Relaxed structures from a DFT study of interstitial H near the interface of orthorhombic Hf0.5Zr0.5O2(100) on amorphous SiO2

They can include metastable forms and reference structures, such as a clean host or a free molecule. Learned potentials proposed many of the starting structures, and made any amorphous part.

A periodic cell (HHf50O348Si74Zr50, charge +1), relaxed in HSE06:
523
Lattice="11.3553 11.343 0 -11.2586 11.343 0 0 0 25.8547" pbc="T T T"
O -1.569 19.336 0.015
O -1.62 8.069 0.081
O -0.007 10.235 0.119
O -4.558 12.465 0.136
O -0.062 21.614 0.055
O 2.875 6.036 0.177
O -6.386 7.659 0.232
O 4.966 7.67 0.248
O -4.077 8.83 0.237
O 6.809 12.437 0.183
O 2.928 17.341 0.174
O 7.279 8.859 0.265
O -1.941 13.292 0.255
O 9.376 13.255 0.288
O 0.39 18.13 0.33
O 0.334 6.822 0.352
H -2.258 10.056 0.433
O -8.855 10.916 0.377
O 2.523 10.963 0.387
O -6.371 15.506 0.412
O 4.976 15.501 0.414
Hf 1.097 4.991 0.946
Zr -2.181 4.153 0.954
Zr -8.844 13.186 0.966
Zr 2.496 13.192 0.954
Zr -2.146 15.475 0.955
Hf 1.14 16.317 0.958
Hf -7.792 9.265 1.058
Hf 3.595 9.318 1.08
O -2.486 10.724 1.103
Zr -4.623 10.711 1.179
Zr 0.021 19.947 1.198
Zr 4.644 5.868 1.315
Zr 0.008 8.586 1.311
Zr 6.841 10.711 1.281
Zr 4.69 17.191 1.319
Hf -3.095 7.418 1.443
Hf -0.742 12.011 1.371
Hf 10.509 11.955 1.44
Hf 5.98 14.141 1.371
Hf -5.352 14.158 1.352
Hf -3.032 18.745 1.407
O 8.794 10.759 1.752
O -6.998 12.958 1.783
O 4.307 12.982 1.798
O -0.343 15.024 1.834
O -0.393 3.743 1.851
O -4.734 6.273 1.915
O 1.878 8.526 1.93
O -4.668 17.555 1.88
O 1.893 19.8 1.898
O 2.021 3.417 2.439
O -6.065 10.078 2.353
O 5.324 10.102 2.408
O 0.993 12.423 2.444
O -3.587 14.676 2.431
O 7.744 14.688 2.435
O 0.928 1.102 2.462
O 2.063 14.746 2.453
O -2.432 5.626 2.598
O -1.428 7.929 2.633
O -2.372 16.955 2.593
O -1.353 19.276 2.564
O 3.2 5.602 2.673
O -7.168 7.904 2.669
O 4.166 7.922 2.668
O -0.44 10.291 2.719
O -4.74 12.298 2.701
O 3.243 16.923 2.664
O -0.232 21.58 2.696
O 6.531 12.377 2.751
O 0.709 6.197 2.93
O -3.813 8.86 2.893
O 0.752 17.485 2.938
O 7.492 8.699 2.967
O -8.306 10.773 3.046
O -1.505 12.948 3.032
O -5.969 15.4 3.005
O 5.348 15.417 3.004
O -1.509 1.644 3.105
O 3.015 10.762 3.052
Zr 0.267 2.848 3.617
Zr 2.444 7.338 3.647
Zr -6.671 11.857 3.608
Zr 4.647 11.862 3.629
Zr 0.304 14.19 3.617
Zr 2.455 18.661 3.631
Zr -4.245 5.119 3.676
Zr 9.269 9.698 3.733
Zr -4.201 16.469 3.661
Hf -5.658 8.598 3.943
Zr -2.044 9.61 3.894
Hf 3.435 4.088 4.028
Hf -0.979 6.27 4.042
Hf 5.663 8.602 3.973
Hf -10.059 10.889 3.995
Hf 1.236 10.872 3.982
Hf -3.308 13.167 4.01
Hf 8.006 13.162 4.027
Hf 3.478 15.423 4.027
Hf -0.955 17.646 4.021
O -0.949 4.241 4.526
O 5.84 6.55 4.481
O -5.436 6.571 4.489
O 1.222 8.793 4.495
O -3.153 11.132 4.507
O 8.115 11.113 4.533
O -7.735 13.344 4.46
O 3.574 13.345 4.475
O -0.909 15.585 4.511
O 1.313 20.146 4.51
O 0.518 1.29 5.032
O -6.21 10.339 4.999
O 5.075 10.354 5.034
O 0.547 12.615 5.006
O 2.767 5.825 5.132
O -1.704 8.052 5.119
O -3.955 14.912 5.059
O 7.356 14.905 5.063
O 2.812 17.163 5.125
O -1.678 19.442 5.058
O 1.693 3.555 5.233
O -2.821 5.817 5.238
O 1.731 14.89 5.23
O -2.774 17.172 5.224
O -7.333 8.088 5.264
O 3.949 8.092 5.264
O -0.572 10.351 5.326
O -5.051 12.641 5.315
O 6.254 12.642 5.345
O -0.533 21.724 5.28
O -4.243 8.853 5.601
O 0.215 6.527 5.723
O 6.979 8.835 5.668
O -8.813 11.104 5.713
O 2.468 11.092 5.703
O -2.068 13.38 5.729
O -6.56 15.62 5.713
O 4.756 15.626 5.705
O 0.249 17.882 5.707
O 9.232 13.376 5.757
Zr -2.193 4.078 6.319
Zr 4.583 6.357 6.294
Zr 0.107 8.613 6.325
Zr -4.442 10.901 6.276
Zr 6.867 10.898 6.296
Zr -8.943 13.148 6.288
Zr 2.36 13.139 6.285
Zr -2.147 15.43 6.301
Zr 4.626 17.696 6.292
Zr 0.13 19.977 6.278
Hf -3.188 7.419 6.625
Hf -7.654 9.686 6.611
Hf 3.664 9.699 6.619
Hf -0.897 11.985 6.622
Hf 10.421 11.982 6.622
Hf -3.131 18.778 6.597
Hf 1.382 5.135 6.676
Hf -5.394 14.231 6.662
Hf 5.909 14.229 6.669
Hf 1.415 16.482 6.662
O -4.88 6.258 7.121
O 1.945 8.581 7.14
O -4.827 17.595 7.113
O 1.98 19.922 7.131
O -0.354 4 7.18
O -2.627 10.849 7.173
O 8.685 10.856 7.184
O -7.116 13.101 7.18
O 4.181 13.104 7.187
O -0.311 15.341 7.167
O 0.836 1.145 7.596
O -5.89 10.246 7.624
O 0.874 12.488 7.583
O -1.359 19.31 7.64
O 3.16 5.675 7.702
O -1.408 7.96 7.661
O 5.415 10.254 7.654
O -3.626 14.79 7.713
O 7.676 14.79 7.72
O 3.199 17.017 7.689
O -0.272 10.226 7.85
O -2.483 17.046 7.842
O -0.218 21.572 7.831
O 1.996 3.407 7.943
O -2.532 5.697 7.857
O -7.032 7.994 7.866
O 4.281 8 7.866
O 2.038 14.75 7.936
O -4.731 12.517 7.97
O 6.572 12.521 7.985
O 0.769 6.298 8.339
O -3.787 8.59 8.307
O 7.528 8.589 8.318
O 0.812 17.631 8.332
O -1.526 1.78 8.418
O -8.226 10.835 8.366
O 3.074 10.845 8.362
O -1.484 13.118 8.408
O -6.005 15.313 8.415
O 5.297 15.319 8.416
Zr -4.364 5.225 8.928
Zr 2.52 7.445 8.898
Zr -2.078 9.75 8.896
Zr 9.231 9.75 8.891
Zr 0.231 14.239 8.949
Zr -4.313 16.576 8.916
Zr 2.555 18.788 8.883
Zr 0.188 2.894 8.959
Zr -6.509 11.998 8.955
Zr 4.8 11.997 8.968
Hf -1.085 6.428 9.196
Hf -10.075 10.834 9.152
Hf 1.23 10.833 9.156
Hf -1.043 17.774 9.181
Hf -5.598 8.717 9.288
Hf 5.715 8.72 9.292
Hf 3.436 4.049 9.36
Hf -3.322 13.285 9.353
Hf 7.99 13.28 9.359
Hf 3.476 15.392 9.353
O -5.591 6.627 9.684
O 5.711 6.626 9.682
O 1.224 8.781 9.657
O 1.271 20.127 9.652
O -0.974 4.37 9.837
O -0.936 15.712 9.821
O -2.995 11.296 9.968
O 8.312 11.293 9.971
O -7.712 13.323 9.991
O 3.595 13.327 9.996
O 0.646 1.229 10.107
O 0.699 12.575 10.094
O -1.697 8.171 10.234
O -6.124 10.485 10.226
O 5.178 10.485 10.242
O -1.647 19.514 10.228
O 2.74 5.841 10.26
O 2.789 17.186 10.251
O -2.881 5.984 10.407
O -0.583 10.393 10.372
O -3.946 15.066 10.407
O 7.365 15.062 10.412
O -2.836 17.331 10.399
O -0.532 21.736 10.366
O -7.403 8.216 10.54
O 3.902 8.217 10.546
O 1.62 3.555 10.632
O -5.054 12.814 10.625
O 6.255 12.813 10.633
O 1.664 14.901 10.621
O -4.272 8.978 10.929
O 7.036 8.979 10.935
O 0.02 6.572 11.017
O -6.584 15.67 11.047
O 4.725 15.669 11.041
O 0.065 17.913 11.005
O -2.133 2.228 11.142
O -9.025 10.863 11.117
O 2.273 10.861 11.117
O -2.089 13.573 11.134
Zr 4.511 17.764 11.445
Zr 0.181 20.023 11.446
Zr -2.255 4.292 11.504
Zr 4.462 6.425 11.451
Zr 0.134 8.683 11.454
Zr -9.076 12.91 11.519
Zr 2.23 12.908 11.514
Zr -2.21 15.639 11.494
Zr -4.567 10.983 11.678
Zr 6.746 10.981 11.687
Hf -1.274 11.77 11.671
Hf 10.045 11.771 11.672
Hf -3.068 7.577 11.836
Hf 1.286 16.624 11.85
Hf -3.017 18.921 11.834
Hf 1.236 5.277 11.864
O 6.39 6.411 12.15
Hf -5.347 14.41 12.115
Hf 5.959 14.407 12.113
O -4.918 6.404 12.15
O 1.824 8.265 12.291
Hf -7.953 9.515 12.314
Hf 3.353 9.527 12.33
O 1.873 19.595 12.278
O -0.439 4.004 12.531
O -0.389 15.351 12.508
O 0.28 1.501 12.609
O -2.856 11.146 12.59
O 8.461 11.146 12.592
O 0.323 12.844 12.592
O 3.008 5.842 12.833
O 3.061 17.173 12.826
O -1.413 8.206 12.882
O -0.348 10.351 12.949
O -1.362 19.548 12.879
O -0.289 21.689 12.945
O -2.524 5.828 12.989
O 3.516 12.339 12.962
O -7.792 12.36 12.971
O -2.475 17.17 12.987
O -6.143 10.42 13.072
O 5.174 10.413 13.085
O -5.178 12.632 13.131
O 6.131 12.63 13.135
O -6.685 7.767 13.171
O 4.623 7.77 13.177
O -3.802 15.182 13.224
O 7.504 15.18 13.226
O 1.895 3.297 13.28
O 1.943 14.631 13.26
Si 0.286 2.882 13.428
Si 0.331 14.228 13.404
O -4.016 8.317 13.518
O 7.297 8.318 13.521
Si -5.196 7.267 13.564
Si 6.114 7.273 13.566
O -6.725 14.784 13.57
O 4.575 14.77 13.563
O 0.807 5.869 13.778
Si -6.47 11.872 13.781
Si 4.84 11.868 13.782
O 0.856 17.205 13.766
Si -0.976 9.299 14.026
Si -0.917 20.638 14.023
Si -3.491 5.182 14.144
Si -3.443 16.527 14.144
O -8.595 9.871 14.171
O 2.707 9.879 14.189
Si 2.281 6.147 14.328
Si 2.331 17.477 14.317
Si 3.17 3.531 14.389
Si 3.21 14.859 14.379
O -4.815 6.053 14.608
O -4.767 17.398 14.606
O 0.303 8.745 14.821
O 0.363 20.076 14.811
O -0.26 2.676 14.883
O -0.219 14.028 14.856
O -2.112 9.61 15.133
O 9.217 9.611 15.139
O 2.904 4.912 15.172
O 2.528 7.464 15.202
Si 1.869 8.95 15.194
O 2.942 16.238 15.165
O 2.59 18.794 15.186
Si 1.931 20.279 15.175
O -6.5 12.028 15.405
O 4.803 12.024 15.406
O -2.614 5.007 15.483
O -8.389 13.719 15.484
O 2.9 13.697 15.464
O -2.574 16.35 15.488
O -10.897 11.647 16.015
O 0.396 11.644 15.986
Si -0.256 1.772 16.222
Si -0.2 13.122 16.192
Si -7.151 13.184 16.372
Si 4.134 13.176 16.364
O -1.794 7.367 16.456
O -6.191 14.496 16.542
O 5.078 14.501 16.527
O -1.74 18.706 16.459
Si -2.105 8.954 16.631
O -1.754 12.944 16.587
O 9.542 12.923 16.607
Si -2.029 20.295 16.636
Si -1.911 5.783 16.732
O 1.771 9.567 16.709
Si -1.857 17.122 16.732
O 1.85 20.894 16.688
O -0.524 5.02 17.076
O -0.465 16.36 17.051
Si 0.531 10.507 17.157
Si 0.62 21.831 17.16
O 0.512 2.642 17.346
O 0.591 13.99 17.3
O 7.513 14.415 17.304
O -3.53 9.15 17.43
O 7.809 9.161 17.437
O -0.871 9.695 17.393
O -3.765 14.409 17.351
O -0.782 21.02 17.396
Si 6.057 14.929 17.739
Si -5.223 14.927 17.763
O -7.582 12.747 17.877
O 3.705 12.737 17.868
Si -2.552 13.509 17.866
Si 8.711 13.514 17.855
Si -0.266 3.818 18.145
O -2.71 5.585 18.103
Si -0.177 15.16 18.113
O 6.113 16.503 18.137
O -2.634 16.917 18.117
O -5.167 16.503 18.152
O -10.392 11.287 18.526
O 0.815 11.349 18.514
O -1.622 3.104 18.705
O -3.133 12.26 18.689
O 8.085 12.295 18.694
O -1.516 14.436 18.706
Si -4.249 8.918 18.894
Si 7.092 8.922 18.901
Si -4.006 5.814 18.996
O 5.578 14.099 19.036
Si -3.93 17.158 19.011
O -5.712 14.1 19.06
O -5.863 9.067 19.181
O 5.479 9.067 19.189
O -4.032 7.382 19.297
O 7.316 7.386 19.298
Si -7.015 13.196 19.347
Si 4.277 13.194 19.334
O 0.707 15.678 19.331
O 0.589 4.329 19.389
O 1.269 6.88 19.708
O 1.295 18.249 19.695
O -3.534 9.952 19.909
O 7.805 9.962 19.914
O 0.578 9.355 20.03
Si 0.308 10.927 19.99
O 10.074 11.281 20.034
Si -2.81 11.387 20.001
Si 8.496 11.415 19.979
Si 0.362 22.287 19.986
O -6.56 11.884 20.145
O 4.74 11.887 20.136
O 0.56 20.711 20.134
O -1.245 11.194 20.174
O -3.873 5.058 20.409
Si 1.116 5.431 20.41
O -8.25 8.729 20.397
O 3.096 8.701 20.4
O -7.974 14.004 20.391
O 3.313 14.002 20.373
O -3.813 16.412 20.433
Si 1.2 16.78 20.368
Si 1.559 8.225 20.563
Si -6.646 8.793 20.596
Si 4.698 8.794 20.606
Si 1.577 19.574 20.586
O 2.677 16.446 20.898
O 2.575 5.07 20.958
O 1.05 11.731 21.161
O -10.294 11.781 21.159
O -6.213 15.733 21.215
O 5.11 15.668 21.227
O -6.153 7.439 21.343
O -3.296 12.225 21.268
O 8.067 12.217 21.289
Si 3.546 3.899 21.437
O 5.206 7.456 21.366
Si 3.588 15.241 21.415
O 0.151 5.565 21.711
O -6.278 9.929 21.695
O 5.053 9.943 21.695
Si -6.588 11.501 21.72
Si 4.739 11.514 21.713
Si 6.616 15.945 21.687
Si -4.705 15.965 21.698
O 0.236 16.851 21.672
O 1.074 7.974 22.094
O 1.138 19.259 22.117
O -4.086 14.593 22.257
O 7.277 14.597 22.255
O -8.01 11.77 22.377
O 3.325 11.782 22.388
Si -4.042 13.001 22.431
Si 7.301 13.003 22.433
O 5.813 12.393 22.536
Si -9.581 11.994 22.573
Si 1.749 11.967 22.579
O -5.52 12.369 22.565
O -4.824 5.763 22.817
O -4.772 17.109 22.846
Si 0.505 17.946 22.841
Si 0.448 6.679 22.855
Si -5.865 7.004 22.875
Si 5.471 7.029 22.905
O 3.363 3.651 23.035
O 3.358 15.012 23.008
O 1.379 2.124 23.175
O 1.421 13.433 23.181
O 4.094 6.707 23.673
O -0.899 6.864 23.728
O -5.155 8.201 23.731
O -10.08 10.918 23.689
O 1.272 10.88 23.698
O 4.131 18.008 23.662
O -0.852 18.106 23.696
O 6.188 8.22 23.763
O -3.177 12.764 23.786
O 8.14 12.759 23.8
O 1.609 6.272 23.887
O 1.656 17.528 23.879
Si 2.494 2.847 24.143
Si 2.531 14.188 24.132
Si 2.838 6.979 24.686
Si 2.869 18.266 24.672
O -7.963 13.086 24.99
O 3.372 13.109 24.974
O 2.692 8.504 25.198
Si -5.446 8.651 25.23
O 2.699 19.797 25.164
Si -1.112 6.511 25.307
Si 5.902 8.689 25.262
Si -10.164 11.101 25.273
Si 1.213 11.069 25.282
Si -3.336 13.285 25.279
Si 7.997 13.273 25.295
Si -1.062 17.792 25.285
O 1.862 3.591 25.498
O -0.625 4.853 25.54
O 1.904 14.918 25.499
O -0.576 16.149 25.549
O -6.092 10.104 25.598
O 5.24 10.118 25.647
O -3.821 14.784 25.654
O 7.516 14.777 25.655
O 0.601 1.224 25.801
O 0.673 12.545 25.765
O -2.609 17.251 25.836
O -2.65 5.961 25.852
